Relaxed structures from a DFT study of interstitial H at the metastable form of the coincidence interface of Al-terminated θ-CuAl2(001) with Ta-terminated WC-type TaN(0001)

They can include metastable forms and reference structures, such as a clean host or a free molecule. Learned potentials proposed many of the starting structures, and made any amorphous part.

A slab (Al62Cu31HN45Ta60), relaxed in r2SCAN with the first 48 atoms held:
199
Lattice="6.0007 6.0007 0 -12.0015 6.0007 0 0 0 35.87" pbc="T T F"
N 1.967 2.003 13.746
N -9.244 5.205 13.701
N -1.64 5.608 13.749
N 5.959 5.995 13.748
N -4.458 6.418 13.737
N -7.236 7.208 13.728
N -5.248 9.198 13.729
N -0.849 2.811 13.8
N -3.647 3.6 13.75
N 3.955 4.006 13.758
N -6.449 4.395 13.77
N 1.171 4.793 13.791
N 3.167 6.791 13.792
N 0.359 7.603 13.777
N -2.434 8.411 13.771
Ta -2.058 4.021 15.233
Ta -4.83 4.807 15.187
Ta -7.667 5.622 15.172
Ta -0.032 5.969 15.22
Ta -10.415 6.375 15.155
Ta -2.847 6.792 15.186
Ta 1.994 7.993 15.224
Ta -8.406 8.381 15.191
Ta -3.663 9.628 15.174
Ta -6.42 10.367 15.196
Ta -1.217 1.165 15.271
Ta 0.796 3.179 15.269
Ta 2.786 5.175 15.32
Ta -5.641 7.603 15.251
Ta -0.816 8.777 15.311
Cu -6.507 4.689 17.241
Cu -2.725 8.471 17.238
Cu -9.609 7.434 17.337
Cu -5.468 11.582 17.341
Cu -2.266 2.542 17.418
Cu -0.575 4.23 17.422
Al -4.4 3.554 17.631
Al -8.997 4.958 17.6
Al -4.42 6.395 17.588
Al -1.588 6.365 17.612
Al 1.157 6.792 17.597
Al -7.696 9.639 17.56
Al -7.13 7.01 17.697
Al -5.054 9.099 17.7
Al 0.059 1.906 17.804
Al 1.781 4.058 17.799
Al 3.898 6.176 17.794
Al -0.806 8.773 18.719
Ta -1.244 1.205 6.514
Ta 0.756 3.206 6.514
Ta -2.041 4.003 6.514
Ta -4.841 4.802 6.507
Ta 2.757 5.206 6.514
Ta -7.642 5.603 6.5
Ta -0.041 6.003 6.515
Ta -10.445 6.406 6.503
Ta -2.84 6.802 6.507
Ta -5.642 7.604 6.5
Ta 1.959 8.003 6.515
Ta -8.445 8.406 6.504
Ta -0.84 8.802 6.508
Ta -3.642 9.604 6.5
Ta -6.445 10.406 6.504
N 1.955 2.007 7.98
N -0.843 2.805 7.99
N -3.642 3.602 7.987
N 3.955 4.007 7.981
N -6.442 4.402 7.979
N 1.157 4.805 7.99
N -9.245 5.205 7.973
N -1.641 5.603 7.987
N 5.955 6.007 7.98
N -4.442 6.403 7.978
N 3.157 6.805 7.99
N -7.245 7.206 7.973
N 0.358 7.604 7.988
N -2.441 8.404 7.979
N -5.245 9.206 7.974
Ta -1.239 1.199 9.416
Ta 0.762 3.2 9.416
Ta -2.037 3.998 9.415
Ta -4.837 4.797 9.405
Ta 2.762 5.2 9.417
Ta -7.637 5.598 9.396
Ta -0.036 5.998 9.416
Ta -10.44 6.4 9.399
Ta -2.836 6.798 9.405
Ta -5.637 7.599 9.397
Ta 1.964 7.998 9.416
Ta -8.439 8.401 9.401
Ta -0.836 8.798 9.409
Ta -3.637 9.599 9.396
Ta -6.439 10.401 9.402
N -9.241 5.201 10.847
N 1.957 2.007 10.859
N -0.841 2.802 10.879
N -3.64 3.599 10.87
N 3.957 4.005 10.863
N -6.441 4.398 10.861
N 1.161 4.802 10.88
N -1.638 5.602 10.87
N 5.956 6.005 10.86
N -4.441 6.402 10.858
N 3.16 6.801 10.881
N -7.241 7.203 10.851
N 0.36 7.602 10.875
N -2.436 8.402 10.861
N -5.242 9.202 10.851
Ta -1.239 1.201 12.338
Ta 0.761 3.2 12.336
Ta -2.037 3.999 12.325
Ta -4.84 4.797 12.311
Ta 2.763 5.2 12.34
Ta -7.637 5.597 12.295
Ta -0.035 6 12.329
Ta -10.441 6.402 12.293
Ta -2.836 6.801 12.31
Ta -5.639 7.6 12.303
Ta 1.962 7.997 12.33
Ta -8.439 8.402 12.305
Ta -0.837 8.799 12.333
Ta -3.636 9.598 12.295
Ta -6.441 10.401 12.306
Cu -3.442 1.896 19.337
Cu -8.815 8.331 19.332
Cu -6.385 10.769 19.306
Cu -5.944 5.186 19.448
Cu 0.032 5.393 19.365
Cu -3.201 7.887 19.44
Al -1.933 3.874 19.841
Al -10.263 6.219 19.891
Al -1.141 1.059 20.351
Al 0.885 3.112 20.389
Al -8.289 4.28 20.604
Al -5.14 9.042 20.615
Al -5.155 3.09 20.744
Al 3.761 4.203 20.725
Al -3.88 5.851 20.715
Al 1.913 6.039 20.738
Al -7.058 7.115 20.659
Al -1.113 7.138 20.763
Cu -6.056 11.151 21.639
Cu -3.058 2.159 21.675
Cu -0.177 5.061 21.743
Cu -9.179 8.035 21.668
Cu -6.127 5.1 21.837
Cu -3.145 8.114 21.809
Al 0.821 1.159 22.875
Al -1.07 3.056 22.932
Al 1.879 4.117 22.946
Al 3.866 6.073 22.9
Al -7.059 9.021 22.889
Al -4.054 10.194 22.919
Al -4.047 4.183 23.013
Al -8.166 6.041 23.002
Al -2.195 6.057 23.044
Al -5.154 7.088 23.007
Al 0.792 7.146 22.973
Al -1.125 9.098 23.015
Cu -6.117 11.123 24.05
Cu -3.098 2.084 24.067
Cu -9.141 8.097 24.09
Cu -0.162 5.098 24.192
Cu -3.155 8.121 24.218
Cu -6.132 5.092 24.324
Al -5.14 2.973 25.145
Al -5.245 9.083 25.126
Al 3.836 4.125 25.177
Al 1.891 6.036 25.243
Al -10.042 6.06 25.242
Al -1.052 1.145 25.251
Al 0.819 3.04 25.276
Al -1.147 7.136 25.326
Al -7.134 7.166 25.277
Al -2.127 4.106 25.366
Al -4.073 6.009 25.411
Al -8.195 4.117 25.454
Cu -3.19 2.027 26.514
Cu -6.146 11.009 26.512
Cu -3.467 8.137 26.619
Cu -9.087 8.16 26.646
Cu -0.132 5.189 26.787
Cu -6.046 4.61 26.872
Al 0.829 1.041 27.546
Al 0.35 7.918 27.494
Al -8.005 6.063 27.59
Al -6.141 8.548 27.584
Al -3.615 4.124 27.673
Cu 4.416 6.572 27.66
Al -4.098 10.427 27.666
Al -1.212 3.003 27.794
Al -2.138 6.451 27.805
Al 1.358 3.594 27.927
Al 3.926 4.198 27.931
Al 2.082 6.12 28.011
Al -4.861 6.338 28.124
Al -1.742 9.309 28.172
H -2.38 3.62 28.928
Al -3.837 8.344 29.359

A slab (Al62Cu31HN45Ta60), relaxed in r2SCAN with the first 48 atoms held:
199
Lattice="6.0007 6.0007 0 -12.0015 6.0007 0 0 0 35.87" pbc="T T F"
N 1.967 2.003 13.746
N -9.244 5.205 13.701
N -1.64 5.608 13.749
N 5.959 5.995 13.748
N -4.458 6.418 13.737
N -7.236 7.208 13.728
N -5.248 9.198 13.729
N -0.849 2.811 13.8
N -3.647 3.6 13.75
N 3.955 4.006 13.758
N -6.449 4.395 13.77
N 1.171 4.793 13.791
N 3.167 6.791 13.792
N 0.359 7.603 13.777
N -2.434 8.411 13.771
Ta -2.058 4.021 15.233
Ta -4.83 4.807 15.187
Ta -7.667 5.622 15.172
Ta -0.032 5.969 15.22
Ta -10.415 6.375 15.155
Ta -2.847 6.792 15.186
Ta 1.994 7.993 15.224
Ta -8.406 8.381 15.191
Ta -3.663 9.628 15.174
Ta -6.42 10.367 15.196
Ta -1.217 1.165 15.271
Ta 0.796 3.179 15.269
Ta 2.786 5.175 15.32
Ta -5.641 7.603 15.251
Ta -0.816 8.777 15.311
Cu -6.507 4.689 17.241
Cu -2.725 8.471 17.238
Cu -9.609 7.434 17.337
Cu -5.468 11.582 17.341
Cu -2.266 2.542 17.418
Cu -0.575 4.23 17.422
Al -4.4 3.554 17.631
Al -8.997 4.958 17.6
Al -4.42 6.395 17.588
Al -1.588 6.365 17.612
Al 1.157 6.792 17.597
Al -7.696 9.639 17.56
Al -7.13 7.01 17.697
Al -5.054 9.099 17.7
Al 0.059 1.906 17.804
Al 1.781 4.058 17.799
Al 3.898 6.176 17.794
Al -0.806 8.773 18.719
Ta -1.244 1.205 6.514
Ta 0.756 3.206 6.514
Ta -2.042 4.003 6.514
Ta -4.841 4.802 6.507
Ta 2.757 5.206 6.514
Ta -7.642 5.603 6.5
Ta -0.041 6.003 6.515
Ta -10.445 6.406 6.503
Ta -2.84 6.802 6.507
Ta -5.642 7.604 6.5
Ta 1.959 8.003 6.515
Ta -8.445 8.406 6.504
Ta -0.84 8.802 6.508
Ta -3.642 9.604 6.5
Ta -6.445 10.406 6.504
N 1.955 2.007 7.98
N -0.843 2.805 7.99
N -3.642 3.602 7.987
N 3.955 4.007 7.981
N -6.442 4.402 7.979
N 1.157 4.805 7.99
N -9.245 5.205 7.973
N -1.641 5.603 7.987
N 5.955 6.007 7.98
N -4.442 6.403 7.978
N 3.157 6.805 7.991
N -7.245 7.206 7.973
N 0.358 7.604 7.988
N -2.441 8.404 7.979
N -5.245 9.206 7.974
Ta -1.239 1.199 9.416
Ta 0.762 3.2 9.416
Ta -2.037 3.998 9.415
Ta -4.837 4.797 9.406
Ta 2.762 5.2 9.417
Ta -7.637 5.598 9.396
Ta -0.036 5.998 9.416
Ta -10.44 6.4 9.399
Ta -2.836 6.798 9.405
Ta -5.637 7.599 9.397
Ta 1.964 7.998 9.416
Ta -8.439 8.401 9.401
Ta -0.836 8.798 9.41
Ta -3.637 9.599 9.396
Ta -6.439 10.401 9.402
N -9.241 5.201 10.846
N 1.957 2.006 10.859
N -0.841 2.802 10.879
N -3.64 3.599 10.87
N 3.957 4.005 10.863
N -6.441 4.398 10.861
N 1.161 4.802 10.88
N -1.638 5.601 10.87
N 5.956 6.005 10.86
N -4.441 6.402 10.858
N 3.16 6.801 10.881
N -7.241 7.203 10.851
N 0.36 7.602 10.875
N -2.436 8.402 10.861
N -5.242 9.202 10.851
Ta -1.239 1.201 12.338
Ta 0.761 3.2 12.336
Ta -2.037 3.998 12.325
Ta -4.84 4.798 12.311
Ta 2.763 5.2 12.34
Ta -7.637 5.597 12.295
Ta -0.035 6 12.329
Ta -10.441 6.402 12.293
Ta -2.836 6.801 12.311
Ta -5.639 7.6 12.303
Ta 1.962 7.997 12.33
Ta -8.439 8.402 12.305
Ta -0.837 8.799 12.333
Ta -3.636 9.598 12.295
Ta -6.441 10.401 12.306
Cu 0.042 5.406 19.345
Cu -8.815 8.345 19.321
Cu -6.382 10.787 19.318
Cu -3.428 1.888 19.361
Cu -5.902 5.174 19.436
Cu -3.223 7.863 19.43
Al -1.91 3.859 19.827
Al -10.274 6.228 19.886
Al -1.148 1.074 20.405
Al 0.886 3.116 20.387
Al -8.316 4.261 20.587
Al -7.067 7.111 20.621
Al -5.148 9.063 20.622
Al 3.768 4.212 20.729
Al -3.847 5.791 20.732
Al -5.163 3.066 20.755
Al 1.895 6.034 20.756
Al -1.127 7.133 20.752
Cu -9.175 8.025 21.645
Cu -3.117 2.109 21.746
Cu -0.226 5.045 21.696
Cu -6.072 11.151 21.681
Cu -6.146 5.101 21.792
Cu -3.168 8.1 21.789
Al 0.813 1.159 22.849
Al -1.102 3.019 22.894
Al 1.86 4.144 22.895
Al -7.063 9.078 22.925
Al -8.204 6.043 22.955
Al -2.252 6.047 23.034
Al 3.875 6.081 22.96
Al -5.2 7.127 22.954
Al 0.783 7.158 23.023
Al -1.132 9.077 22.955
Al -4.092 10.173 22.963
Al -4.115 4.127 23.069
Cu -9.166 8.136 24.036
Cu -0.203 5.111 24.099
Cu -3.139 2.067 24.178
Cu -6.148 5.108 24.21
Cu -3.197 8.12 24.185
Cu -6.091 11.156 24.155
Al 3.815 4.229 25.146
Al 0.769 3.096 25.212
Al -10.013 6.134 25.242
Al -8.163 4.142 25.279
Al -2.262 4.121 25.252
Al -7.181 7.151 25.253
Al -1.157 7.199 25.338
Al -5.26 9.078 25.278
Al -1.102 1.131 25.382
Al -5.206 3.038 25.405
Al 1.796 6.043 25.393
Al -4.128 6.065 25.378
Cu -0.339 5.112 26.536
Cu -9.105 8.37 26.506
Cu -3.312 8.152 26.585
Cu -3.222 1.961 26.72
Cu -6.204 5.155 26.7
Cu -5.847 11.119 26.683
Al 0.889 1.38 27.452
Al -3.926 4.177 27.529
Al -1.208 3.098 27.62
Al -9.344 4.743 27.603
Al 0.575 7.122 27.707
Al -1.126 9.061 27.688
Al 1.44 4.036 27.767
Al -2.134 6.264 27.789
Al 4.132 4.153 27.86
Cu 4.639 6.651 27.864
Al -7.477 7.147 27.881
Al -4.784 6.634 28.068
Al -5.433 9.158 28.14
H -8.62 6.026 28.638
Al 2.601 6.186 28.918
Al -3.157 8.45 29.259
